Relaxed structures from a DFT study of an ordered monolayer of the phosphonic acid C12H11O3P (R-PO(OH)2 → RPO3H* + H*, R = biphenyl-4-yl, H* on a surface anion) on bare anatase TiO2(101)

They can include metastable forms, forms that only their symmetry keeps from distorting, and reference structures, such as a clean host or a free molecule. Many lattices were held, and may come from another functional. Learned potentials proposed many of the starting structures, and made any amorphous part.

A slab (24 C, 22 H, 38 O, 2 P and 16 Ti atoms), relaxed in rev-vdW-DF2 with the first 12 atoms held:
102
Lattice="1.8875 5.1237 0 -7.5501 0 0 0 0 42" pbc="T T F"
O -3.777 1.525 1
O -0.002 1.525 1
O -5.664 3.627 1.66
O -1.889 3.627 1.66
Ti -3.776 3.12 1.878
Ti -0.001 3.12 1.878
Ti -3.777 0.345 2.408
Ti -0.002 0.345 2.408
O -3.777 5.083 2.402
O -0.002 5.083 2.402
O -3.776 2.171 3.378
O -0.001 2.171 3.378
O -5.662 5.036 4.475
O -1.894 5.032 4.487
Ti -3.776 1.649 5.328
Ti -0.007 1.65 5.312
O -5.665 2.069 5.394
O -1.893 2.069 5.398
O -3.776 3.564 5.994
O -0.008 3.568 5.971
Ti -5.668 3.922 6.077
Ti -1.89 3.935 6.086
O -3.773 0.629 6.895
O -0.01 0.641 6.883
O -5.691 3.557 8.018
O -1.876 3.56 8.076
Ti -3.772 0.242 8.834
Ti -0.017 0.25 8.79
O -5.67 0.632 8.918
O -1.893 0.653 8.946
O -3.773 2.128 9.515
O -0.018 2.103 9.594
Ti -5.671 2.472 9.655
Ti -1.898 2.511 9.706
O -5.68 4.315 10.366
O -1.866 4.347 10.458
O -5.588 2.137 11.555
O -2.007 2.191 11.697
Ti -5.634 4.051 12.267
Ti -1.897 4.047 12.405
O -3.755 4.451 12.446
O -0.011 4.421 12.49
O -0.009 0.809 12.866
Ti -1.859 1.126 13.285
Ti -5.685 1.21 13.252
O -3.774 0.688 13.392
O -5.605 2.984 13.82
O -1.859 2.942 14.048
H -1.513 3.124 14.995
H -5.571 3.382 15.049
O -6.289 0.857 15.133
O -1.324 0.624 15.221
P 0.041 0.32 15.901
O -5.472 3.872 16.024
H -2.972 0.669 16.289
O -1.045 3.269 16.544
H -4.08 3.656 16.765
O -3.759 0.527 16.881
P -1.918 4.142 17.4
H -5.903 2.292 17.457
O -3.403 3.664 17.518
C 0.193 0.713 17.645
C -6.422 1.626 18.142
H 0.757 4.208 18.15
C 1.454 4.954 18.53
C -1.557 4.207 19.16
H -3.487 1.232 19.314
H -1.497 2.056 19.339
C -6.119 1.64 19.502
C -3.393 0.294 19.862
H -5.37 2.346 19.867
C -1.469 3.008 19.87
C 1.766 4.969 19.884
C -6.715 0.733 20.394
H 1.236 4.294 20.559
C -3.23 0.3 21.246
C -1.317 3.02 21.252
C -6.405 0.709 21.84
H -3.23 1.251 21.784
H -1.209 2.075 21.782
H -4.438 3.678 21.963
C -1.223 4.224 21.966
H -6.41 2.85 22.081
C -4.412 4.613 22.527
C -6.293 1.892 22.583
H -1.352 0.626 23.394
C -0.982 4.209 23.425
H -2.346 2.582 23.806
C -4.24 4.586 23.908
C -6.126 1.864 23.969
C -0.064 5.086 24.02
C -1.646 3.29 24.252
H -4.178 3.631 24.424
H -6.114 2.8 24.527
C -6.035 0.647 24.638
C 0.15 5.069 25.4
C -1.465 3.298 25.632
H -5.902 0.617 25.723
H -0.99 0.611 25.83
C -0.567 4.193 26.216
H -2.036 2.606 26.255
H -0.414 4.197 27.298

A slab (24 C, 22 H, 38 O, 2 P and 16 Ti atoms), relaxed in rev-vdW-DF2 with the first 12 atoms held:
102
Lattice="1.8875 5.1237 0 -7.5501 0 0 0 0 42" pbc="T T F"
O -3.777 1.525 1
O -0.002 1.525 1
O -5.664 3.627 1.66
O -1.889 3.627 1.66
Ti -3.776 3.12 1.878
Ti -0.001 3.12 1.878
Ti -3.777 0.345 2.408
Ti -0.002 0.345 2.408
O -3.777 5.083 2.402
O -0.002 5.083 2.402
O -3.776 2.171 3.378
O -0.001 2.171 3.378
O -5.663 5.034 4.478
O -1.889 5.034 4.479
Ti -0.002 1.648 5.326
Ti -3.778 1.653 5.321
O -5.665 2.068 5.395
O -1.891 2.069 5.393
O -3.777 3.566 5.982
O -0.003 3.565 5.982
Ti -5.665 3.934 6.073
Ti -1.889 3.931 6.069
O -3.778 0.63 6.887
O -0.008 0.63 6.888
O -5.668 3.547 8.037
O -1.893 3.548 8.042
Ti -3.786 0.237 8.814
Ti -0.006 0.223 8.832
O -5.67 0.627 8.925
O -1.896 0.63 8.932
O -3.782 2.105 9.547
O -0.009 2.104 9.548
Ti -5.671 2.491 9.658
Ti -1.892 2.484 9.651
O -5.674 4.307 10.412
O -1.897 4.316 10.412
O -5.671 2.115 11.6
O -1.893 2.137 11.619
Ti -1.92 4.015 12.332
Ti -5.663 3.964 12.383
O -3.789 4.375 12.424
O -0.011 4.403 12.422
O -3.797 0.697 13.171
O -0.009 0.697 13.187
Ti -1.885 1.101 13.209
Ti -5.676 1.161 13.249
O -5.684 2.905 13.949
O -1.896 2.911 13.961
H -1.951 3.362 14.916
O -1.988 0.423 15.127
O -5.74 0.441 15.176
H -5.831 3.576 15.289
H -6.888 1.339 15.814
H -3.324 1.658 15.78
O -5.976 3.986 16.235
O -2.154 3.978 16.215
P -1.074 0.22 16.342
P -4.789 0.156 16.381
O -0.138 1.485 16.419
O -3.952 1.513 16.525
C -5.537 0.166 18.02
C -1.762 0.193 17.993
H -3.723 3.147 18.148
H 0.044 3.172 18.115
H -5.604 2.313 18.207
H -1.81 2.341 18.17
C -5.747 1.362 18.716
C -1.949 1.392 18.687
C -3.878 4.082 18.683
C -0.098 4.107 18.654
C -2.325 1.374 20.024
C -4.269 4.073 20.019
C -0.474 4.104 19.994
C -6.131 1.341 20.051
H -2.484 2.317 20.541
H -4.403 3.118 20.527
H -0.607 3.151 20.505
H -6.297 2.284 20.568
C -6.325 0.138 20.741
C -2.522 0.172 20.714
H -6.115 3.575 22.046
H -2.315 3.618 22.031
C -6.636 0.11 22.186
C -2.831 0.15 22.159
H -5.33 1.751 22.705
H -1.52 1.79 22.664
C -5.583 4.244 22.722
C -1.778 4.288 22.702
C -2.241 1.066 23.042
C -6.051 1.022 23.077
C -5.812 4.152 24.091
C -2.004 4.206 24.072
C -2.458 0.978 24.417
C -6.272 0.926 24.451
H 1.026 3.418 24.463
H -2.718 3.477 24.451
C -1.391 5.106 24.941
C -5.203 5.048 24.967
H -5.75 1.605 25.127
H -1.932 1.659 25.088
H -5.381 4.976 26.043
H -1.565 5.04 26.019

A slab (24 C, 22 H, 38 O, 2 P and 16 Ti atoms), relaxed in rev-vdW-DF2 with the first 12 atoms held:
102
Lattice="1.8875 5.1237 0 -7.5501 0 0 0 0 42" pbc="T T F"
O -3.777 1.525 1
O -0.002 1.525 1
O -5.664 3.627 1.66
O -1.889 3.627 1.66
Ti -3.776 3.12 1.878
Ti -0.001 3.12 1.878
Ti -3.777 0.345 2.408
Ti -0.002 0.345 2.408
O -3.777 5.083 2.402
O -0.002 5.083 2.402
O -3.776 2.171 3.378
O -0.001 2.171 3.378
O -5.66 5.034 4.472
O -1.889 5.032 4.473
Ti -3.775 1.646 5.333
Ti -0.001 1.658 5.338
O -5.663 2.066 5.393
O -1.89 2.064 5.393
O -3.777 3.564 5.982
O 0 3.565 5.969
Ti -5.661 3.945 6.04
Ti -1.89 3.937 6.059
O -3.777 0.616 6.886
O -0.005 0.62 6.889
O -5.681 3.531 8.019
O -1.877 3.525 8.027
Ti -3.778 0.188 8.846
Ti -0.01 0.209 8.856
O -5.67 0.593 8.916
O -1.892 0.588 8.934
O -3.78 2.086 9.491
O -0.005 2.073 9.549
Ti -5.661 2.478 9.571
Ti -1.9 2.472 9.633
O -5.661 4.251 10.424
O -1.911 4.265 10.42
O -5.613 2.027 11.544
O -1.945 2.025 11.567
Ti -5.701 3.912 12.425
Ti -1.898 3.885 12.436
O -0.014 4.3 12.433
O -3.792 4.272 12.506
Ti -5.664 1.099 13.07
O -0.005 0.609 13.164
Ti -1.906 1.113 13.189
O -3.794 0.606 13.309
O -5.778 2.739 13.943
O -1.828 2.794 13.897
O -1.626 0.541 15.356
H -6.041 3.01 15.485
H -0.132 0.588 15.629
O -6.683 0.433 15.872
O -3.483 3.355 15.954
H -3.777 1.856 16.122
H -2.064 3.537 16.051
O -3.909 0.877 16.409
O -1.078 3.69 16.367
P -2.568 0.058 16.456
O -5.926 3.329 16.464
P -4.601 4.168 16.574
C -1.939 0.256 18.131
H -1.895 2.416 18.081
H -6.248 1.436 18.315
C -4.351 4.406 18.33
H 0.048 3.264 18.514
C -1.806 1.525 18.704
H -4.279 2.271 18.662
C -6.15 0.541 18.935
C 0.09 4.257 18.956
C -4.241 3.259 19.123
C -1.607 1.665 20.075
C -5.976 0.638 20.315
C 0.285 4.408 20.322
H -1.562 2.667 20.503
C -4.077 3.368 20.497
H -5.951 1.625 20.778
C -1.54 0.551 20.92
H 0.424 3.522 20.941
H -3.963 2.462 21.094
C -4.01 4.617 21.126
H 0.022 2.304 22.297
C -1.408 0.695 22.385
H -4.364 1.18 22.629
C -3.907 4.693 22.6
H -5.342 3.113 22.949
H -0.887 4.217 22.853
C -0.578 1.674 22.951
C -4.981 0.514 23.233
C -0.211 4.969 23.259
C -4.65 3.819 23.413
C -0.452 1.808 24.329
C -4.893 0.575 24.622
C -0.099 5.112 24.641
H 0.236 2.549 24.734
C -4.567 3.883 24.8
H -4.222 1.3 25.08
C -1.17 0.974 25.185
H -0.678 4.458 25.295
H -5.184 3.221 25.411
C -3.731 4.816 25.415
H -1.072 1.078 26.269
H -3.665 4.866 26.505

A slab (24 C, 22 H, 54 O, 2 P and 24 Ti atoms), relaxed in rev-vdW-DF2 with the first 18 atoms held:
126
Lattice="-9.4376 5.1237 0 -1.8875 -5.1237 0 0 0 42" pbc="T T F"
O -1.889 -3.598 1
O -7.552 1.525 1
O -3.777 1.525 1
O -7.552 -1.496 1.66
O -3.777 -1.496 1.66
O -9.44 3.627 1.66
Ti -5.664 -2.004 1.878
Ti -1.889 -2.004 1.878
Ti -7.551 3.12 1.878
Ti -1.89 -4.779 2.408
O -9.439 -0.04 2.402
O -5.664 -0.04 2.402
O -1.889 -0.04 2.402
Ti -7.552 0.345 2.408
Ti -3.777 0.345 2.408
O -5.664 -2.953 3.378
O -1.889 -2.953 3.378
O -7.552 2.171 3.378
O -7.554 -0.088 4.48
O -3.776 -0.088 4.477
O -9.438 5.033 4.492
Ti -1.883 -3.49 5.331
Ti -7.559 1.656 5.32
Ti -3.779 1.656 5.314
O -3.776 -3.055 5.393
O -9.441 2.071 5.4
O -5.666 2.069 5.396
O -5.665 -1.557 5.977
O -1.888 -1.557 5.99
O -7.554 3.564 5.991
Ti -7.554 -1.191 6.073
Ti -3.772 -1.201 6.066
Ti -9.445 3.932 6.109
O -1.886 -4.492 6.905
O -7.566 0.638 6.885
O -3.774 0.635 6.882
O -7.545 -1.557 8.042
O -3.78 -1.572 8.035
O -9.44 3.552 8.071
Ti -7.57 0.261 8.808
Ti -3.783 0.257 8.786
Ti -1.88 -4.922 8.853
O -1.891 0.63 8.933
O -5.667 0.657 8.914
O -9.445 0.621 8.969
O -1.884 -3.013 9.542
O -7.566 2.124 9.541
O -5.66 -3.02 9.581
Ti -3.761 -2.65 9.647
Ti -5.667 2.497 9.654
Ti -9.451 2.492 9.751
O -7.547 -0.775 10.41
O -3.795 -0.804 10.379
O -9.468 4.312 10.463
O -3.658 -2.947 11.622
O -5.744 2.177 11.579
O -9.463 2.127 11.683
Ti -7.622 -1.068 12.316
Ti -3.801 -1.063 12.256
O -5.683 -0.752 12.44
O -9.477 -0.703 12.466
O -1.887 -0.727 12.514
Ti -9.444 3.948 12.457
O -3.784 0.815 12.77
Ti -3.787 -4.003 13.219
O -7.546 0.703 13.198
Ti -5.659 1.111 13.158
O -1.924 -4.407 13.333
Ti -9.465 1.166 13.425
O -5.707 2.91 13.898
O -3.843 -2.129 13.959
O -9.428 2.913 14.043
H -4.411 -1.923 14.731
H -6.003 3.177 14.864
O -5.132 0.538 15.033
O -2.525 0.678 15.075
O -9.326 0.419 15.23
H -9.181 3.453 15.565
P -3.848 0.825 15.842
O -8.243 -1.66 16.229
O -5.798 -2.811 16.396
H -6.7 -2.368 16.449
H -2.184 -1.512 16.377
P -9.35 -0.61 16.374
O -8.896 3.857 16.457
H -7.498 1.402 17.036
C -2.908 -1.41 17.188
C -3.792 -0.322 17.206
C -9.092 0.233 17.926
C -8.026 1.142 17.957
H -2.235 -3.18 18.203
C -2.951 -2.353 18.212
C -4.71 -0.191 18.257
H -5.404 0.652 18.279
C -9.78 -0.064 19.111
H -1.519 0.219 19.074
H -8.72 4.347 19.096
C -7.644 1.728 19.156
H -6.832 2.46 19.153
C -3.875 -2.238 19.267
C -4.754 -1.139 19.272
H -5.492 -1.031 20.072
C -1.701 0.543 20.102
C -9.39 0.527 20.313
C -3.893 -3.233 20.359
C -8.306 1.424 20.36
H -1.432 -1.435 20.909
H -5.78 2.188 21.044
C -1.665 -0.391 21.134
H -9.92 0.257 21.232
C -7.869 2.064 21.621
C -4.183 -2.854 21.682
C -6.524 2.437 21.806
H -4.394 -1.805 21.907
C -1.944 0 22.446
H -9.837 2.079 22.525
C -8.786 2.355 22.646
C -4.155 -3.791 22.715
C -6.119 3.108 22.959
H -6.958 -1.731 23.077
H -1.914 -0.734 23.256
H -4.375 -3.477 23.739
C -8.379 3.025 23.799
C -7.047 3.415 23.957
H -9.111 3.258 24.576
H -8.62 -1.171 24.853

A slab (24 C, 22 H, 54 O, 2 P and 24 Ti atoms), relaxed in rev-vdW-DF2 with the first 18 atoms held:
126
Lattice="-5.6626 -5.1237 0 5.6626 -5.1237 0 0 0 42" pbc="T T F"
O -0.002 -8.722 1
O -1.889 -3.598 1
O 1.886 -3.598 1
O -1.889 -6.62 1.66
O 1.886 -6.62 1.66
O -0.002 -1.496 1.66
Ti -0.001 -7.128 1.878
Ti -1.889 -2.004 1.878
Ti 1.886 -2.004 1.878
Ti -0.002 -9.903 2.408
O -3.777 -5.164 2.402
O -0.002 -5.164 2.402
O 3.773 -5.164 2.402
Ti -1.89 -4.779 2.408
Ti 1.885 -4.779 2.408
O -0.001 -8.077 3.378
O -1.889 -2.953 3.378
O 1.886 -2.953 3.378
O -1.888 -5.212 4.48
O 1.884 -5.212 4.482
O -0.003 -0.086 4.484
Ti -0.002 -8.603 5.327
Ti -1.892 -3.468 5.319
Ti 1.884 -3.465 5.321
O -1.89 -8.175 5.394
O 1.885 -8.172 5.395
O -0.004 -3.053 5.402
O -3.776 -6.68 5.979
O -0.003 -6.676 5.986
O 3.77 -6.68 5.988
Ti -1.888 -6.316 6.074
Ti 1.882 -6.31 6.072
Ti -0.004 -1.19 6.09
O -0.003 -9.605 6.897
O -1.904 -4.491 6.884
O 1.892 -4.486 6.887
O 0.007 -1.562 8.033
O -1.886 -6.692 8.051
O 1.873 -6.683 8.056
Ti -0.007 -10.02 8.836
Ti -1.893 -4.873 8.804
Ti 1.88 -4.864 8.815
O -0.005 -4.495 8.919
O 3.774 -4.467 8.934
O -3.787 -4.478 8.95
O -1.894 -3.002 9.503
O 1.881 -3.003 9.542
O -0.002 -8.134 9.607
Ti -1.889 -7.748 9.674
Ti 1.884 -7.743 9.661
Ti -0.01 -2.638 9.677
O -1.895 -5.898 10.415
O 1.896 -5.89 10.431
O -0.042 -0.83 10.401
O -1.957 -8.059 11.639
O 1.993 -8.051 11.618
O -0.034 -3.026 11.594
Ti -1.881 -6.19 12.323
Ti 1.847 -6.188 12.339
O -3.795 -5.863 12.414
O -0.007 -5.856 12.42
Ti -0.027 -1.199 12.371
O 3.759 -5.865 12.53
O -0.008 -9.457 12.79
Ti -3.821 -4.045 13.136
O -1.93 -4.427 13.219
O 1.899 -4.418 13.24
Ti 3.82 -4.008 13.221
Ti 0.005 -3.927 13.343
O 0.013 -2.211 13.94
O 1.805 -7.353 13.975
O -1.959 -7.291 13.969
H 1.375 -7.174 14.844
H -1.881 -6.979 14.912
O -0.066 -4.771 15.121
O -4.283 -4.706 15.077
O 4.439 -4.429 15.07
P 0.09 -9.464 15.867
H -2.903 -4.235 15.957
O 0.391 -7.998 16.361
P -0.882 -4.945 16.411
H -0.438 -7.335 16.524
H 3.65 -6.182 16.522
O -2.097 -3.933 16.482
H 1.372 -3.149 16.464
O -1.438 -6.369 16.56
C -0.184 -0.22 17.32
C 4.299 -6.098 17.395
C 1.272 -3.586 17.461
C 0.236 -4.497 17.731
H -2.728 -7.609 18.24
C -5.011 -5.247 18.446
H -4.082 -4.671 18.393
C 2.16 -3.223 18.467
H 2.992 -7.254 18.639
C -1.725 -1.585 18.591
C 0.125 -5.056 19.012
H -0.658 -5.789 19.226
H -0.976 -8.326 19.54
C 0.286 -0.747 19.634
C -0.921 -1.466 19.735
C 2.039 -3.753 19.763
C 1.016 -4.684 20.016
H -2.226 -3.822 20.095
H -4.716 -5.803 20.504
C -1.351 -8.18 20.556
C 2.96 -3.321 20.837
H 0.923 -5.131 21.01
C -2.04 -3.297 21.035
C -1.352 -2.069 21.014
H 0.582 -7.617 21.335
C -0.473 -7.787 21.567
H 5.057 -5.571 22.239
H -2.943 -4.845 22.238
C -2.44 -3.874 22.24
C 2.506 -3.162 22.159
C -1.099 -1.423 22.236
H 1.451 -3.332 22.392
C -0.935 -7.634 22.877
C -2.281 -7.879 23.167
C -2.177 -3.223 23.449
C -1.511 -1.994 23.441
H -0.247 -7.324 23.668
H -2.654 -7.751 24.186
H -2.49 -3.673 24.393
H -1.318 -1.469 24.38

A slab (24 C, 22 H, 54 O, 2 P and 24 Ti atoms), relaxed in rev-vdW-DF2 with the first 18 atoms held:
126
Lattice="-9.4376 5.1237 0 -1.8875 -5.1237 0 0 0 42" pbc="T T F"
O -1.889 -3.598 1
O -7.552 1.525 1
O -3.777 1.525 1
O -7.552 -1.496 1.66
O -3.777 -1.496 1.66
O -9.44 3.627 1.66
Ti -5.664 -2.004 1.878
Ti -1.889 -2.004 1.878
Ti -7.551 3.12 1.878
Ti -1.89 -4.779 2.408
O -9.439 -0.04 2.402
O -5.664 -0.04 2.402
O -1.889 -0.04 2.402
Ti -7.552 0.345 2.408
Ti -3.777 0.345 2.408
O -5.664 -2.953 3.378
O -1.889 -2.953 3.378
O -7.552 2.171 3.378
O -7.554 -0.091 4.489
O -3.778 -0.088 4.474
O -9.438 5.033 4.481
Ti -1.891 -3.471 5.316
Ti -7.552 1.646 5.325
Ti -3.783 1.652 5.32
O -3.778 -3.056 5.393
O -9.44 2.071 5.394
O -5.669 2.071 5.4
O -5.671 -1.558 5.981
O -1.889 -1.557 5.979
O -7.552 3.564 5.991
Ti -7.555 -1.191 6.091
Ti -3.78 -1.194 6.068
Ti -9.44 3.927 6.078
O -1.883 -4.49 6.886
O -7.56 0.635 6.898
O -3.79 0.635 6.882
O -3.784 -1.571 8.018
O -7.555 -1.563 8.071
O -9.433 3.555 8.051
Ti -1.893 -4.876 8.8
Ti -7.553 0.235 8.831
Ti -3.791 0.239 8.812
O -9.439 0.638 8.948
O -1.897 0.626 8.914
O -5.677 0.651 8.936
O -1.888 -3.008 9.525
O -5.676 -3.018 9.553
Ti -3.785 -2.638 9.637
O -7.557 2.118 9.573
Ti -9.44 2.487 9.682
Ti -5.669 2.492 9.71
O -3.825 -0.814 10.38
O -9.444 4.339 10.414
O -7.551 -0.785 10.452
O -3.746 -2.991 11.553
O -9.448 2.166 11.649
O -5.692 2.17 11.659
Ti -3.78 -1.156 12.319
Ti -9.506 4.067 12.312
Ti -7.58 -1.101 12.376
O -1.911 -0.761 12.418
O -9.458 -0.656 12.444
O -5.69 -0.753 12.528
O -3.787 0.778 12.845
O -1.951 -4.42 13.21
Ti -3.826 -3.931 13.232
O -7.542 0.694 13.273
Ti -9.439 1.117 13.267
Ti -5.613 1.1 13.282
O -3.769 -2.21 13.899
O -9.447 2.968 13.949
O -5.827 2.917 14
H -6.297 3.189 14.882
H -9.511 3.254 14.895
O -2.406 0.527 15.122
O -5.009 0.606 15.135
O -9.557 0.696 15.171
H -3.734 -1.844 15.436
P -3.723 0.23 15.902
H -0.654 -0.096 16.02
O -7.026 3.562 16.177
O -3.726 -1.295 16.299
P -9.748 -0.319 16.305
O -9.425 4.354 16.314
H -5.074 2.643 16.854
H -7.508 1.243 17.143
C -3.673 1.1 17.457
C -4.389 2.291 17.626
C -9.465 0.586 17.823
C -8.256 1.291 17.939
H -2.283 -0.292 18.37
C -2.82 0.655 18.48
H -1.918 -4.987 18.77
C -6.124 -2.088 18.793
C -10.423 0.699 18.838
H -6.708 -1.17 18.902
C -8.036 2.125 19.029
H -7.116 2.712 19.055
C -2.662 1.415 19.633
C -5.242 -2.494 19.811
C -10.19 1.528 19.933
C -9.004 2.276 20.041
H -5.723 0.187 20.135
H -1.974 1.059 20.403
H -1.502 -3.545 20.726
C -5.057 -1.677 21.034
C -5.37 -0.303 21.047
H -6.625 3.18 21.041
C -8.79 3.219 21.163
H -1.465 -1.587 21.562
C -7.493 3.605 21.551
C -9.878 3.791 21.85
C -4.563 -2.248 22.222
C -5.209 0.459 22.203
H -5.457 1.523 22.188
H -4.338 -3.315 22.259
C -9.175 -0.596 22.576
H -8.155 -0.306 22.844
C -0.236 -0.417 22.883
C -10.266 -0.039 23.249
C -4.389 -1.482 23.374
C -4.715 -0.124 23.372
H -1.1 0.009 23.401
H -10.107 0.691 24.046
H -4.006 -1.953 24.284
H -4.587 0.479 24.274

A slab (12 C, 11 H, 35 O, 1 P and 16 Ti atoms), relaxed in rev-vdW-DF2 with the first 12 atoms held:
75
Lattice="1.8875 5.1237 0 -7.5501 0 0 0 0 42" pbc="T T F"
O -3.777 1.525 1
O -0.002 1.525 1
O -5.664 3.627 1.66
O -1.889 3.627 1.66
Ti -3.776 3.12 1.878
Ti -0.001 3.12 1.878
Ti -3.777 0.345 2.408
Ti -0.002 0.345 2.408
O -3.777 5.083 2.402
O -0.002 5.083 2.402
O -3.776 2.171 3.378
O -0.001 2.171 3.378
O -5.661 5.035 4.475
O -1.892 5.032 4.48
Ti -3.774 1.646 5.334
Ti -0.008 1.658 5.312
O -5.666 2.072 5.39
O -1.89 2.066 5.398
O -3.776 3.563 5.993
O -0.005 3.569 5.967
Ti -5.664 3.924 6.064
Ti -1.89 3.942 6.078
O -3.785 0.626 6.889
O -0.001 0.638 6.881
O -5.695 3.55 8.025
O -1.864 3.552 8.052
Ti -0.023 0.257 8.783
Ti -3.772 0.218 8.858
O -5.674 0.625 8.927
O -1.892 0.639 8.932
O -3.778 2.124 9.48
O -0.01 2.094 9.605
Ti -5.657 2.469 9.632
Ti -1.898 2.514 9.677
O -5.681 4.309 10.369
O -1.895 4.323 10.443
O -2.046 2.133 11.62
O -5.526 2.162 11.598
Ti -5.705 4.077 12.243
O -0.034 4.34 12.442
Ti -1.907 3.916 12.484
O -3.777 4.392 12.489
O -0.019 0.813 12.757
Ti -5.689 1.11 13.168
Ti -1.934 1.127 13.232
O -3.795 0.663 13.345
O -5.69 2.978 13.921
O -1.83 2.836 14.008
H -6.21 3.231 14.711
O -1.304 0.326 15.014
O -6.272 0.673 15.04
H -0.933 2.711 15.616
P -0.053 0.765 15.801
H -3.937 3.722 16.209
O -0.313 2.27 16.273
C -4.607 3.753 17.072
C -5.534 4.803 17.2
H -3.809 1.958 17.926
C -4.548 2.755 18.036
C 1.156 4.832 18.306
H -1.468 0.511 18.408
H -4.741 0.155 18.788
C -5.4 2.773 19.154
C 1.228 3.832 19.271
C -4.909 0.41 19.837
H 0.537 3.859 20.118
C -5.298 1.717 20.184
H -2.612 3.528 20.512
C -2.895 4.542 20.808
C -5.56 1.995 21.537
H -5.831 3.011 21.836
C -3.156 4.834 22.149
C -5.434 1.002 22.508
H -3.06 4.055 22.909
H -5.632 1.244 23.555

A slab (12 C, 11 H, 35 O, 1 P and 16 Ti atoms), relaxed in rev-vdW-DF2 with the first 12 atoms held:
75
Lattice="1.8875 5.1237 0 -7.5501 0 0 0 0 42" pbc="T T F"
O -3.777 1.525 1
O -0.002 1.525 1
O -5.664 3.627 1.66
O -1.889 3.627 1.66
Ti -3.776 3.12 1.878
Ti -0.001 3.12 1.878
Ti -3.777 0.345 2.408
Ti -0.002 0.345 2.408
O -3.777 5.083 2.402
O -0.002 5.083 2.402
O -3.776 2.171 3.378
O -0.001 2.171 3.378
O -5.661 5.036 4.478
O -1.891 5.033 4.482
Ti -3.774 1.647 5.333
Ti -0.006 1.658 5.313
O -5.665 2.074 5.39
O -1.89 2.067 5.4
O -3.775 3.564 5.995
O -0.004 3.57 5.971
Ti -5.664 3.925 6.069
Ti -1.89 3.941 6.079
O -3.787 0.628 6.891
O 0.003 0.639 6.885
O -5.691 3.553 8.031
O -1.865 3.555 8.055
Ti -0.019 0.257 8.787
Ti -3.77 0.223 8.855
O -5.671 0.626 8.937
O -1.89 0.645 8.929
O -3.777 2.127 9.487
O -0.007 2.095 9.61
Ti -5.656 2.473 9.644
Ti -1.895 2.514 9.679
O -5.689 4.315 10.377
O -1.882 4.325 10.444
O -2.044 2.132 11.622
O -5.527 2.172 11.607
Ti -5.697 4.083 12.255
Ti -1.907 3.927 12.467
O -0.029 4.346 12.462
O -3.773 4.408 12.476
O -0.017 0.82 12.78
Ti -5.678 1.12 13.185
Ti -1.928 1.129 13.238
O -3.789 0.666 13.348
O -5.672 2.989 13.929
O -1.841 2.85 13.997
H -6.182 3.231 14.731
O -6.252 0.69 15.049
O -1.292 0.37 15.065
H -0.929 2.804 15.353
P -0.038 0.892 15.79
O -0.261 2.451 16.043
C -7.36 0.015 17.328
H -5.22 0.362 17.353
H 0.001 4.572 17.544
C -4.166 4.948 17.812
C 1.015 4.45 17.928
C -3.927 4.042 18.836
C 1.268 3.522 18.936
H -2.908 3.917 19.209
H 0.44 2.92 19.32
C -4.971 3.271 19.38
H -2.736 1.731 19.485
C -3.468 1.467 20.253
C -4.683 2.175 20.332
H -0.369 4.985 21.02
C -3.204 0.399 21.11
C -5.622 1.773 21.298
H -6.567 2.314 21.391
C -4.152 0.007 22.059
C -5.362 0.699 22.148
H -2.066 4.285 22.721
H -6.109 0.401 22.887

A slab (12 C, 11 H, 35 O, 1 P and 16 Ti atoms), relaxed in rev-vdW-DF2 with the first 12 atoms held:
75
Lattice="1.8875 5.1237 0 -7.5501 0 0 0 0 42" pbc="T T F"
O -3.777 1.525 1
O -0.002 1.525 1
O -5.664 3.627 1.66
O -1.889 3.627 1.66
Ti -3.776 3.12 1.878
Ti -0.001 3.12 1.878
Ti -3.777 0.345 2.408
Ti -0.002 0.345 2.408
O -3.777 5.083 2.402
O -0.002 5.083 2.402
O -3.776 2.171 3.378
O -0.001 2.171 3.378
O -5.661 5.037 4.48
O -1.893 5.034 4.482
Ti -3.778 1.657 5.32
Ti -0.002 1.65 5.324
O -5.664 2.072 5.395
O -1.891 2.071 5.397
O -3.776 3.565 5.995
O -0.005 3.57 5.973
Ti -5.667 3.934 6.081
Ti -1.888 3.934 6.076
O -3.777 0.633 6.886
O -0.005 0.639 6.891
O -5.691 3.554 8.032
O -1.869 3.563 8.061
Ti -0.008 0.233 8.826
Ti -3.777 0.255 8.807
O -5.669 0.628 8.928
O -1.89 0.656 8.938
O -3.776 2.132 9.498
O -0.01 2.099 9.608
Ti -5.669 2.487 9.665
Ti -1.893 2.5 9.682
O -5.681 4.306 10.394
O -1.866 4.357 10.434
O -5.56 2.135 11.588
O -2.014 2.191 11.653
Ti -5.619 3.979 12.343
Ti -1.916 4.053 12.333
O -3.763 4.395 12.463
O -0.001 4.395 12.471
O 0.008 0.811 12.82
Ti -1.833 1.073 13.215
O -3.777 0.678 13.328
Ti -5.674 1.2 13.28
O -5.648 2.941 13.927
O -1.844 2.93 13.999
H -1.398 3.24 14.809
O -1.332 0.506 15.074
O -6.279 0.574 15.103
H -5.599 3.305 15.552
P -0.03 0.268 15.87
O -5.641 3.895 16.378
H -1.96 2.243 16.74
C -0.096 1.306 17.321
C -1.123 2.254 17.445
H -5.797 0.567 18.172
C -6.61 1.292 18.267
C -1.092 3.19 18.475
H -1.909 3.911 18.563
H -2.773 0.66 19.294
C -6.594 2.221 19.301
C -0.049 3.199 19.416
H -5.763 2.214 20.011
C -2.4 0.382 20.283
C -0.017 4.207 20.497
H -2.733 2.349 21.102
C -2.367 1.338 21.298
C 0.509 3.896 21.764
H 0.869 2.884 21.964
C -1.84 1.015 22.55
C 0.54 4.852 22.779
H -1.808 1.768 23.341
H 0.947 4.588 23.757
